Relaxed structures: I-42d CuAlS2(110) on Fm-3m CaF2(110)

1 cell of CuAlS2(110) on 2 of CaF2(110), with [1-1-1] along [1-1-2]; the film is strained by +3.9% and +2.8% in the plane and −2.6% along its normal. The learned potential PET-MAD placed the film on the substrate, for up to three pairs of terminations. DFT then relaxed up to 6 Å on each side of the interface, with the rest of the substrate held and the rest of the film rigid, and the same atoms of each slab alone.

The interface (10 Al, 20 Ca, 10 Cu, 40 F and 20 S atoms), relaxed in r2SCAN+rVV10:
100
Lattice="3.8374 5.4269 0 -3.8374 5.4269 0 0 0 50.4" pbc="T T F"
F 0.003 1.426 7.123
F 0.003 4 7.13
F 0.003 6.853 7.123
F 0.003 9.427 7.13
Ca -1.916 2.713 7.31
Ca -1.916 8.14 7.31
Ca -3.836 5.427 8.981
Ca 0.001 5.427 8.981
F -1.916 4.078 9.086
F 1.921 4.078 9.086
F -1.917 6.775 9.085
F 1.921 6.775 9.085
F 0.001 1.355 10.968
Ca -1.918 2.713 11.004
F 0.001 4.071 10.969
F 0.001 6.782 10.968
Ca -1.918 8.14 11.004
F 0.001 9.498 10.969
Ca 0 0 12.898
F -1.919 4.07 12.898
F 1.919 4.07 12.898
Ca 0 5.427 12.898
F -1.919 6.784 12.898
F 1.919 6.784 12.898
F 0 1.357 14.817
Ca -1.919 2.713 14.817
Ca 1.919 2.713 14.817
F 0 4.07 14.817
F 0 6.784 14.817
F 0 9.497 14.817
Ca 0 0 16.735
F -1.919 4.07 16.735
F 1.919 4.07 16.735
Ca 0 5.427 16.735
F -1.919 6.784 16.735
F 1.919 6.784 16.735
F 0 1.357 18.654
Ca -1.919 2.713 18.654
Ca 1.919 2.713 18.654
F 0 4.07 18.654
F 0 6.784 18.654
F 0 9.497 18.654
F -1.917 4.088 20.52
F 1.92 6.783 20.537
F 1.915 4.066 20.561
Ca 0.013 5.419 20.576
Ca 3.822 5.421 20.568
F -1.921 6.783 20.65
Ca -1.925 2.733 22.394
F -0.029 4.008 22.405
F 0.024 9.443 22.387
F -0.118 1.315 22.591
F 0.116 6.735 22.584
Ca -1.915 8.13 22.579
F 1.94 4.395 24.075
F -1.953 4.012 24.223
Ca -3.749 5.322 24.36
Ca -0.082 5.289 24.378
F -1.903 6.694 24.412
F 1.812 6.759 25.256
S -0.01 3.496 26.56
Al 1.966 7.749 26.695
S 0.011 8.955 26.698
Cu -1.969 7.888 27.105
Cu 0.077 4.823 28.433
S 1.959 6.221 28.407
S -1.899 6.139 28.503
Al -0.006 10.332 28.504
S 0.067 3.47 30.318
Al -1.888 7.586 30.286
Cu 1.945 7.602 30.281
S -0.01 8.909 30.279
Al 0.03 4.877 32.11
S -1.851 6.197 32.088
S 1.916 6.185 32.132
Cu 0.035 10.319 32.104
S -0.003 3.472 33.902
Cu -1.885 7.607 33.93
Al 1.949 7.589 33.923
S 0.068 8.911 33.946
Cu 0.035 4.892 35.738
S 1.987 6.198 35.722
Al 0.03 10.303 35.744
S -1.921 6.185 35.765
S -0.003 8.899 37.536
S 0.068 3.484 37.58
Al -1.888 7.589 37.557
Cu 1.952 7.607 37.564
S -1.849 6.154 39.334
Al 0.055 4.857 39.393
S 1.924 6.196 39.375
Cu 0.021 10.31 39.485
S 0.011 3.421 41.159
Al 1.915 7.603 41.2
S -0.021 8.81 41.247
Cu -2.032 7.303 41.337
Al -3.668 5.322 42.362
Cu -0.012 5.26 42.469
S 2.025 6.204 42.947
S -1.89 6.142 43.274

The strained slab of I-42d CuAlS2(110) alone (10 Al, 10 Cu and 20 S atoms), relaxed in r2SCAN+rVV10:
40
Lattice="3.8374 5.4269 0 -3.8374 5.4269 0 0 0 30.24" pbc="T T F"
S -0.007 3.465 6.668
S 0.06 8.932 6.98
Cu -1.976 7.973 7.449
Al -1.791 2.615 7.554
Cu -0.136 4.636 8.605
S 1.868 6.116 8.699
Al -0.038 10.318 8.739
S -1.951 6.152 8.791
Cu 1.894 7.589 10.494
S 0.034 3.461 10.614
Al -1.907 7.583 10.565
S -0.041 8.925 10.569
Al -0.007 4.889 12.396
S -1.888 6.21 12.374
S 1.879 6.198 12.417
Cu -0.001 10.331 12.39
S -0.04 3.485 14.188
Cu -1.922 7.62 14.216
Al 1.913 7.602 14.209
S 0.031 8.924 14.232
Cu -0.001 4.904 16.024
S 1.95 6.21 16.008
Al -0.007 10.316 16.03
S -1.958 6.198 16.051
Al -1.925 7.602 17.843
Cu 1.916 7.62 17.85
S -0.04 8.912 17.822
S 0.031 3.497 17.865
S -1.885 6.167 19.62
Al 0.018 4.87 19.679
S 1.888 6.208 19.661
Cu -0.015 10.323 19.771
S -0.026 3.434 21.445
Al 1.879 7.616 21.486
S -0.058 8.823 21.533
Cu -2.068 7.316 21.623
Al -3.705 5.335 22.648
Cu -0.049 5.273 22.755
S 1.989 6.217 23.233
S -1.926 6.155 23.56
